Relaxed structures: P42/mnm IrO2(110) on I41/amd Mo2N(001)

2 cells of IrO2(110) on 2 of Mo2N(001), with [1-10] along [110]; the film is strained by −4.8% and −4.8% in the plane and +2.1% along its normal. The learned potential PET-MAD placed the film on the substrate, for up to three pairs of terminations. DFT then relaxed up to 6 Å on each side of the interface, with the rest of the substrate held and the rest of the film rigid, and the same atoms of each slab alone.

The interface (16 Ir, 24 Mo, 12 N and 32 O atoms), relaxed in r2SCAN+rVV10:
84
Lattice="4.2552 4.2552 0 -4.2552 4.2552 0 0 0 38.4" pbc="T T F"
N -0.026 2.052 7.117
N -0.026 6.308 7.117
Mo -2.152 2.256 7.412
Mo 2.103 2.256 7.412
Mo -0.014 4.224 7.46
Mo -0.014 8.479 7.46
Mo -2.151 4.263 9.169
Mo 2.104 4.263 9.169
Mo -0.029 2.08 9.287
Mo -0.03 6.335 9.287
N 2.089 2.107 9.409
N 2.089 6.362 9.409
Mo -0.034 4.277 11.214
Mo 4.221 4.277 11.214
N -2.178 4.256 11.295
N 2.077 4.256 11.295
Mo -2.111 2.131 11.479
Mo -2.111 6.386 11.479
Mo -0.001 2.129 13.132
Mo -0.007 6.383 13.104
N -4.25 4.251 13.337
N 0.007 4.253 13.336
Mo 2.141 4.244 13.376
Mo -2.118 4.251 13.368
N 0.006 6.379 15.123
Mo -2.119 2.138 15.227
N 0.006 2.125 15.203
Mo -2.124 6.369 15.223
Mo -4.231 4.253 15.484
Mo 0.024 4.252 15.485
Mo 2.144 4.25 17.13
Mo 0.029 6.385 17.217
N -2.108 2.119 17.307
Mo -2.11 4.255 17.253
N -2.099 6.386 17.301
Mo 0.019 2.127 17.383
O 2.15 4.253 19.089
O 0.023 6.381 19.125
Ir 0.022 2.126 19.863
Ir -2.105 4.254 19.866
O -1.862 2.37 20.127
O -0.225 4.013 20.138
O -3.985 4.494 20.138
O -2.349 6.138 20.126
Ir 1.092 5.316 20.394
Ir -1.047 7.445 20.394
O 2.151 4.254 21.651
O 0.024 6.381 21.652
O 0.025 2.128 22.316
O -2.102 4.256 22.319
Ir -1.04 3.191 23.578
Ir 2.15 4.256 23.62
O 0.262 4.496 23.62
Ir -3.167 5.319 23.578
O 1.911 6.144 23.612
Ir 0.023 6.384 23.62
O -1.865 6.623 23.621
O -0.216 8.272 23.612
O 0.024 2.126 24.885
O -2.104 4.254 24.885
O 2.159 4.263 25.585
O 0.031 6.391 25.585
O -0.219 4.01 26.736
O -2.347 6.138 26.736
Ir 0.033 2.136 26.871
Ir -2.095 4.263 26.871
Ir 1.084 5.317 26.854
Ir -1.044 7.444 26.854
O -1.86 2.37 26.977
O -3.988 4.497 26.977
O 2.046 4.153 28.093
O -0.081 6.28 28.093
O 0.207 2.312 28.832
O -1.921 4.44 28.832
O 1.969 6.203 29.708
O -0.159 8.331 29.708
Ir 2.2 4.308 30.024
Ir 0.073 6.435 30.024
Ir -0.989 3.243 30.153
Ir -3.117 5.371 30.153
O 0.346 4.579 30.595
O -1.782 6.707 30.595
O -0.154 1.951 31.325
O -2.282 4.078 31.325

The strained slab of P42/mnm IrO2(110) alone (16 Ir and 32 O atoms), relaxed in r2SCAN+rVV10:
48
Lattice="4.2552 4.2552 0 -4.2552 4.2552 0 0 0 25.6" pbc="T T F"
O 2.358 4.451 6.722
O 0.23 6.579 6.722
O -0.29 3.931 7.389
O -2.418 6.059 7.39
Ir 1.039 5.26 7.897
Ir -1.088 7.388 7.897
Ir -0.026 2.068 8
Ir -2.154 4.195 8
O -1.913 2.308 8.366
O -4.041 4.435 8.367
O 2.002 4.096 9.192
O -0.125 6.223 9.192
O 0.193 2.286 9.901
O -1.935 4.414 9.901
O 1.932 6.153 11.064
O -0.195 8.281 11.064
Ir -1.01 3.211 11.17
Ir 2.168 4.262 11.151
Ir -3.137 5.339 11.17
Ir 0.041 6.39 11.151
O 0.295 4.516 11.274
O -1.833 6.644 11.274
O 0.045 2.138 12.45
O -2.082 4.266 12.45
O 2.181 4.275 13.15
O 0.053 6.403 13.15
O -0.197 4.022 14.301
O -2.325 6.15 14.301
Ir 0.055 2.148 14.436
Ir -2.073 4.276 14.436
Ir 1.106 5.329 14.418
Ir -1.022 7.456 14.418
O -1.838 2.382 14.542
O -3.966 4.509 14.542
O 2.068 4.165 15.657
O -0.059 6.293 15.657
O 0.229 2.324 16.397
O -1.899 4.452 16.397
O 1.991 6.215 17.272
O -0.137 8.343 17.272
Ir 2.222 4.32 17.589
Ir 0.094 6.447 17.589
Ir -0.968 3.256 17.718
Ir -3.095 5.383 17.718
O 0.367 4.591 18.16
O -1.76 6.719 18.16
O -0.132 1.963 18.89
O -2.26 4.09 18.89
